Relaxed structures: Fm-3m KCl(110) on Pn-3m Cu2O(110)

1 cell of KCl(110) on 1 of Cu2O(110), with [1-10] along [001]; the film is strained by −3.9% and −3.9% in the plane and +3.2% along its normal. The learned potential PET-MAD placed the film on the substrate, for up to three pairs of terminations. DFT then relaxed up to 6 Å on each side of the interface, with the rest of the substrate held and the rest of the film rigid, and the same atoms of each slab alone.

The interface (9 Cl, 32 Cu, 9 K and 16 O atoms), relaxed in r2SCAN+rVV10:
66
Lattice="4.2398 0 0 0 5.996 0 0 0 56" pbc="T T F"
Cu 1.817 3.002 6.681
O 0.049 3.002 7.334
O 2.245 0.005 7.364
Cu 3.363 1.411 7.492
Cu 3.365 4.595 7.497
Cu 1.143 0.005 8.811
Cu 0.923 2.997 8.997
O 0.05 0.005 10.31
Cu 3.244 4.486 10.348
Cu 3.24 1.518 10.354
O 2.153 3.004 10.377
Cu 1.06 0 11.833
Cu 1.06 2.998 11.833
O 2.12 0 13.331
Cu 3.18 1.499 13.331
O 0 2.998 13.331
Cu 3.18 4.497 13.331
Cu 1.06 0 14.83
Cu 1.06 2.998 14.83
O 0 0 16.329
Cu 3.18 1.499 16.329
O 2.12 2.998 16.329
Cu 3.18 4.497 16.329
Cu 1.06 0 17.828
Cu 1.06 2.998 17.828
O 2.12 0 19.328
Cu 3.18 1.499 19.328
O 0 2.998 19.328
Cu 3.18 4.497 19.328
Cu 1.06 0 20.826
Cu 1.06 2.998 20.826
O 0 0 22.325
Cu 3.18 1.499 22.325
O 2.12 2.998 22.325
Cu 3.18 4.497 22.325
Cu 1.06 0 23.824
Cu 1.06 2.998 23.824
O 2.15 0.006 25.29
Cu 3.204 1.511 25.283
O 0.031 3.004 25.34
Cu 3.207 4.5 25.283
Cu 0.952 0.009 26.686
Cu 0.991 3.007 26.915
O 4.011 0.012 28.105
Cu 2.964 1.532 28.138
Cu 2.963 4.49 28.139
O 1.946 3.01 28.475
Cu 1.136 0.014 29.358
K 1.688 3.014 31.014
Cl 2.054 0.016 31.306
Cl 3.909 3.017 33.373
K 4.099 0.019 33.502
Cl 1.934 0.021 35.731
K 1.853 3.019 35.68
K 4.015 0.022 37.985
Cl 4.015 3.021 37.985
Cl 1.895 0.022 40.262
K 1.895 3.021 40.262
K 4.015 0.022 42.539
Cl 4.015 3.021 42.539
Cl 1.895 0.022 44.816
K 1.895 3.021 44.816
K 4.021 0.025 47.117
Cl 4.011 3.026 47.109
Cl 1.905 0.022 49.345
K 1.89 3.019 49.291

The strained slab of Fm-3m KCl(110) alone (9 Cl and 9 K atoms), relaxed in r2SCAN+rVV10:
18
Lattice="4.2398 0 0 0 5.996 0 0 0 32" pbc="T T F"
Cl 1.888 0.047 6.916
K 1.878 3.043 6.992
K 4.013 0.042 9.139
Cl 3.998 3.042 9.179
Cl 1.895 0.025 11.441
K 1.881 3.019 11.465
K 4.006 0.028 13.724
Cl 4.006 3.026 13.724
Cl 1.887 0.028 16.001
K 1.887 3.026 16.001
K 4.006 0.028 18.278
Cl 4.006 3.026 18.278
Cl 1.887 0.028 20.555
K 1.887 3.026 20.555
Cl 4.003 3.031 22.848
K 4.013 0.03 22.856
K 1.881 3.024 25.029
Cl 1.896 0.027 25.084
